Relaxed structures: Pnma CaSnO3(010) on P21/c Ca3WO6(001)

1 cell of CaSnO3(010) on 1 of Ca3WO6(001), with [001] along [100]; the film is strained by +2.3% and +0.1% in the plane and −0.6% along its normal. The learned potential PET-MAD placed the film on the substrate, for up to three pairs of terminations. DFT then relaxed up to 6 Å on each side of the interface, with the rest of the substrate held and the rest of the film rigid, and the same atoms of each slab alone.

The interface (25 Ca, 60 O, 10 Sn and 5 W atoms), relaxed in r2SCAN+rVV10:
100
Lattice="5.5181 0 0 0 5.8114 0 0 0 51.2" pbc="T T F"
O 0.948 4.418 6.524
O 1.636 1.131 7.053
Ca 2.792 3.073 7.093
W 0.288 5.799 7.492
O 4.601 1.487 7.686
O 4.194 4.713 7.799
Ca 3.065 0.414 9.153
Ca 5.452 3.156 9.213
O 0.895 5.412 9.163
O 2.243 2.666 9.398
O 3.798 4.499 10.692
O 4.402 1.844 10.773
W 2.839 2.919 11.207
Ca 0.091 5.791 11.282
O 1.284 3.922 11.629
O 1.936 1.302 11.791
O 3.485 3.217 13.02
Ca 0.178 2.558 13.168
Ca 2.752 5.464 13.265
O 4.964 0.311 13.413
O 0.994 4.208 14.642
O 1.647 1.016 14.804
W 0.073 0 15.208
Ca 2.833 2.906 15.208
O 4.019 4.796 15.613
O 4.671 1.604 15.775
O 0.702 5.5 17.003
Ca 2.913 0.348 17.152
Ca 5.487 3.253 17.248
O 2.18 2.595 17.397
O 3.729 4.51 18.625
O 4.381 1.89 18.787
Ca 0.049 0 19.192
W 2.808 2.906 19.192
O 1.235 3.922 19.596
O 1.887 1.302 19.758
O 3.446 3.228 20.976
Ca 0.125 2.569 21.15
Ca 2.692 5.461 21.239
O 4.914 0.303 21.362
O 0.929 4.216 22.654
O 1.599 0.983 22.779
W 5.503 0.017 23.146
Ca 2.786 2.902 23.154
O 3.941 4.835 23.547
O 4.655 1.643 23.652
O 0.56 5.553 25.063
Ca 2.822 0.352 25.15
O 2.144 2.614 25.224
Ca 5.469 3.204 25.197
O 3.858 4.603 26.628
O 4.428 1.693 26.676
Sn 2.736 2.871 27.097
Sn 5.502 5.78 27.093
O 1.646 1.116 27.546
O 1.064 4.061 27.519
O 4.895 0.202 29.046
Ca 0.056 2.538 29.042
O 3.318 3.114 29.038
Ca 2.645 5.449 29.06
O 1.634 1.142 30.579
O 1.06 4.045 30.572
Sn 2.727 2.871 30.995
Sn 5.482 5.777 30.992
O 4.391 1.698 31.413
O 3.818 4.601 31.414
Ca 2.805 0.287 32.943
O 2.148 2.645 32.943
Ca 5.401 3.193 32.943
O 0.54 5.552 32.943
O 4.391 1.704 34.484
O 3.813 4.61 34.485
Sn 2.722 2.876 34.902
Sn 5.483 5.782 34.902
O 1.633 1.142 35.323
O 1.053 4.047 35.319
O 4.907 0.2 36.862
Ca 0.043 2.558 36.861
O 3.299 3.105 36.861
Ca 2.644 5.464 36.862
O 1.635 1.141 38.401
O 1.054 4.048 38.401
Sn 2.723 2.875 38.82
Sn 5.483 5.781 38.821
O 4.393 1.704 39.238
O 3.814 4.609 39.241
Ca 2.803 0.305 40.755
O 2.139 2.637 40.774
Ca 5.402 3.211 40.755
O 0.549 5.544 40.775
O 4.429 1.74 42.304
O 3.776 4.645 42.305
Sn 2.705 2.859 42.735
Sn 5.5 5.766 42.734
O 1.678 1.097 43.132
O 1.008 4.003 43.13
Ca 5.359 2.481 44.462
Ca 2.849 5.386 44.462
O 4.986 0.22 44.669
O 3.219 3.125 44.671

The strained slab of Pnma CaSnO3(010) alone (10 Ca, 30 O and 10 Sn atoms), relaxed in r2SCAN+rVV10:
50
Lattice="5.5181 0 0 0 5.8114 0 0 0 32" pbc="T T F"
O 4.435 1.716 7.033
O 3.766 4.622 7.032
Sn 2.816 2.849 7.426
Sn 5.385 5.754 7.426
O 1.533 1.246 7.747
O 1.149 4.151 7.747
Ca 0.074 2.567 9.273
Ca 2.608 5.473 9.273
O 4.889 0.201 9.363
O 3.311 3.107 9.363
O 1.617 1.163 10.843
O 1.065 4.068 10.843
Sn 2.722 2.882 11.305
Sn 5.479 5.788 11.305
O 4.374 1.69 11.739
O 3.826 4.595 11.739
Ca 2.802 0.289 13.252
O 2.145 2.647 13.251
Ca 5.398 3.195 13.251
O 0.537 5.554 13.251
O 4.388 1.705 14.793
O 3.81 4.611 14.793
Sn 2.72 2.878 15.21
Sn 5.48 5.784 15.21
O 1.631 1.144 15.631
O 1.05 4.049 15.627
O 4.904 0.202 17.17
Ca 0.04 2.56 17.17
O 3.296 3.107 17.169
Ca 2.641 5.465 17.17
O 1.632 1.143 18.709
O 1.052 4.05 18.709
Sn 2.72 2.877 19.128
Sn 5.48 5.783 19.129
O 4.39 1.706 19.547
O 3.812 4.61 19.549
Ca 2.8 0.306 21.063
O 2.136 2.639 21.083
Ca 5.399 3.213 21.063
O 0.546 5.546 21.084
O 4.426 1.741 22.612
O 3.773 4.647 22.613
Sn 2.702 2.861 23.043
Sn 5.497 5.768 23.043
O 1.675 1.099 23.44
O 1.006 4.005 23.438
Ca 5.356 2.482 24.771
Ca 2.846 5.388 24.77
O 4.983 0.221 24.977
O 3.216 3.127 24.979

The interface (25 Ca, 60 O, 10 Sn and 5 W atoms), relaxed in r2SCAN+rVV10:
100
Lattice="5.5181 0 0 0 5.8114 0 0 0 51.2" pbc="T T F"
O 0.672 5.48 6.597
Ca 2.68 0.311 6.938
O 2.389 2.595 6.919
Ca 0.253 3.37 6.962
O 3.769 4.553 8.213
O 4.558 1.985 8.396
Ca 0.073 0.022 8.725
W 2.929 2.909 8.719
O 1.299 3.881 9.102
O 2.031 1.234 9.202
O 3.476 3.202 10.548
Ca 0.183 2.562 10.673
Ca 2.757 5.456 10.772
O 4.964 0.319 10.932
O 0.994 4.208 12.149
O 1.647 1.016 12.312
W 0.073 0 12.716
Ca 2.833 2.906 12.716
O 4.019 4.796 13.12
O 4.671 1.604 13.282
O 0.702 5.5 14.511
Ca 2.913 0.348 14.659
Ca 5.487 3.253 14.756
O 2.18 2.595 14.904
O 3.729 4.51 16.133
O 4.381 1.89 16.295
Ca 0.049 0 16.699
W 2.808 2.906 16.699
O 1.235 3.922 17.104
O 1.887 1.302 17.266
O 3.436 3.217 18.494
Ca 0.129 2.558 18.643
Ca 2.703 5.464 18.739
O 4.915 0.311 18.888
O 0.945 4.208 20.116
O 1.59 1.026 20.265
W 0.029 0.001 20.684
Ca 2.79 2.903 20.673
O 3.978 4.79 21.107
O 4.618 1.597 21.264
O 0.68 5.495 22.463
Ca 2.877 0.341 22.655
Ca 5.433 3.262 22.729
O 2.142 2.61 22.853
O 3.683 4.503 24.149
O 4.347 1.925 24.27
Ca 0.02 0.009 24.646
W 2.732 2.894 24.637
O 1.175 3.889 25.042
O 1.888 1.265 25.142
Ca 0.053 2.559 26.645
O 3.31 3.168 26.555
O 4.896 0.296 26.714
Ca 2.703 5.517 26.691
O 1.09 4.117 28.123
O 1.662 1.216 28.17
Sn 5.488 0.039 28.589
Sn 2.737 2.941 28.585
O 4.4 1.796 29.035
O 3.815 4.662 29.01
Ca 2.808 0.372 30.535
O 2.132 2.708 30.538
O 0.551 5.609 30.53
Ca 5.401 3.273 30.551
O 4.388 1.771 32.067
O 3.81 4.677 32.068
Sn 5.48 0.038 32.485
Sn 2.72 2.944 32.485
O 1.631 1.21 32.905
O 1.05 4.114 32.902
O 4.904 0.268 34.444
Ca 0.04 2.626 34.444
O 3.296 3.173 34.444
Ca 2.641 5.531 34.445
O 1.632 1.208 35.984
O 1.052 4.115 35.983
Sn 5.48 0.037 36.403
Sn 2.72 2.942 36.403
O 4.39 1.771 36.821
O 3.812 4.676 36.823
Ca 2.802 0.355 38.362
O 2.145 2.713 38.362
Ca 5.398 3.261 38.362
O 0.537 5.62 38.362
O 4.388 1.771 39.904
O 3.81 4.677 39.904
Sn 5.479 0.042 40.318
Sn 2.72 2.948 40.318
O 1.626 1.219 40.766
O 1.054 4.124 40.763
O 4.897 0.269 42.261
Ca 0.062 2.633 42.345
O 3.304 3.177 42.259
Ca 2.619 5.54 42.346
O 1.54 1.304 43.869
O 1.143 4.21 43.867
Sn 5.389 0.007 44.205
Sn 2.812 2.913 44.203
O 4.44 1.786 44.593
O 3.759 4.692 44.596

The strained slab of Pnma CaSnO3(010) alone (10 Ca, 30 O and 10 Sn atoms), relaxed in r2SCAN+rVV10:
50
Lattice="5.5181 0 0 0 5.8114 0 0 0 32" pbc="T T F"
O 4.972 0.294 7.027
O 3.227 3.2 7.027
Ca 5.355 2.541 7.24
Ca 2.844 5.447 7.24
O 1.671 1.165 8.559
O 1.01 4.071 8.559
Sn 5.495 0.018 8.955
Sn 2.704 2.924 8.955
O 4.423 1.801 9.394
O 3.776 4.706 9.394
Ca 2.801 0.373 10.936
O 2.137 2.701 10.917
Ca 5.398 3.279 10.936
O 0.544 5.607 10.918
O 4.387 1.768 12.451
O 3.81 4.674 12.451
Sn 5.48 0.035 12.869
Sn 2.719 2.941 12.869
O 1.63 1.207 13.289
O 1.05 4.111 13.286
O 4.904 0.265 14.828
Ca 0.04 2.623 14.828
O 3.295 3.17 14.828
Ca 2.641 5.528 14.829
O 1.632 1.206 16.368
O 1.051 4.112 16.367
Sn 5.48 0.034 16.787
Sn 2.72 2.939 16.787
O 4.39 1.768 17.205
O 3.811 4.673 17.207
Ca 2.802 0.352 18.746
O 2.145 2.71 18.746
Ca 5.398 3.258 18.746
O 0.537 5.617 18.746
O 4.387 1.768 20.287
O 3.81 4.674 20.288
Sn 5.479 0.039 20.701
Sn 2.72 2.945 20.701
O 1.626 1.216 21.149
O 1.054 4.121 21.147
O 4.897 0.266 22.645
O 3.304 3.174 22.643
Ca 0.061 2.63 22.729
Ca 2.619 5.537 22.73
O 1.54 1.3 24.253
O 1.142 4.207 24.251
Sn 5.389 0.004 24.589
Sn 2.811 2.91 24.587
O 4.44 1.783 24.976
O 3.758 4.689 24.98

The interface (25 Ca, 60 O, 10 Sn and 5 W atoms), relaxed in r2SCAN+rVV10:
100
Lattice="5.5181 0 0 0 5.8114 0 0 0 51.84" pbc="T T F"
O 0.948 4.418 6.655
O 1.636 1.131 7.185
Ca 2.792 3.073 7.224
W 0.288 5.799 7.623
O 4.601 1.487 7.818
O 4.194 4.713 7.93
Ca 3.065 0.414 9.284
Ca 5.452 3.156 9.344
O 0.895 5.412 9.294
O 2.243 2.666 9.529
O 3.798 4.499 10.823
O 4.402 1.844 10.904
W 2.839 2.919 11.339
Ca 0.091 5.791 11.413
O 1.284 3.922 11.76
O 1.936 1.302 11.922
O 3.485 3.217 13.151
Ca 0.178 2.558 13.3
Ca 2.752 5.464 13.396
O 4.964 0.311 13.545
O 0.994 4.208 14.773
O 1.647 1.016 14.935
W 0.073 0 15.339
Ca 2.833 2.906 15.339
O 4.019 4.796 15.744
O 4.671 1.604 15.906
O 0.702 5.5 17.134
Ca 2.913 0.348 17.283
Ca 5.487 3.253 17.38
O 2.18 2.595 17.528
O 3.729 4.51 18.757
O 4.381 1.89 18.919
Ca 0.049 0 19.323
W 2.808 2.906 19.323
O 1.235 3.922 19.727
O 1.887 1.302 19.89
O 3.444 3.225 21.107
Ca 0.126 2.559 21.263
Ca 2.703 5.461 21.359
O 4.915 0.303 21.498
O 0.919 4.192 22.797
O 1.594 0.991 22.902
W 5.512 0.012 23.3
Ca 2.796 2.919 23.307
O 3.937 4.827 23.675
O 4.626 1.628 23.808
Ca 2.759 0.435 25.118
Ca 0.101 3.233 25.141
O 0.54 5.559 25.158
O 2.195 2.6 25.416
O 5.03 2.663 27.222
O 3.329 5.58 27.201
Ca 0.026 0.369 27.38
Ca 2.819 3.242 27.41
O 1.125 4.625 28.735
O 1.698 1.704 28.768
Sn 0.039 2.9 29.167
Sn 2.8 5.8 29.159
O 4.472 1.151 29.602
O 3.886 4.063 29.619
O 2.215 0.215 31.12
Ca 2.879 2.551 31.139
O 0.626 3.129 31.121
Ca 5.475 5.462 31.137
O 4.466 1.154 32.654
O 3.888 4.059 32.654
Sn 0.04 2.887 33.071
Sn 2.798 5.793 33.071
O 1.709 1.715 33.492
O 1.128 4.622 33.488
Ca 0.118 0.3 35.031
O 4.982 2.658 35.031
Ca 2.719 3.206 35.031
O 3.374 5.564 35.031
O 1.71 1.717 36.57
O 1.13 4.621 36.57
Sn 0.04 2.888 36.99
Sn 2.798 5.794 36.989
O 4.468 1.154 37.407
O 3.89 4.061 37.41
O 2.223 0.213 38.948
Ca 2.88 2.57 38.949
O 0.615 3.117 38.949
Ca 5.476 5.476 38.949
O 4.466 1.154 40.49
O 3.888 4.059 40.491
Sn 0.039 2.883 40.904
Sn 2.798 5.788 40.904
O 1.704 1.706 41.352
O 1.132 4.613 41.35
O 4.975 2.656 42.847
O 3.382 5.559 42.846
Ca 0.14 0.292 42.932
Ca 2.697 3.196 42.933
O 1.618 1.622 44.455
O 1.221 4.526 44.453
Sn 2.889 0.012 44.789
Sn 5.467 2.918 44.791
O 4.518 1.139 45.179
O 3.837 4.045 45.183
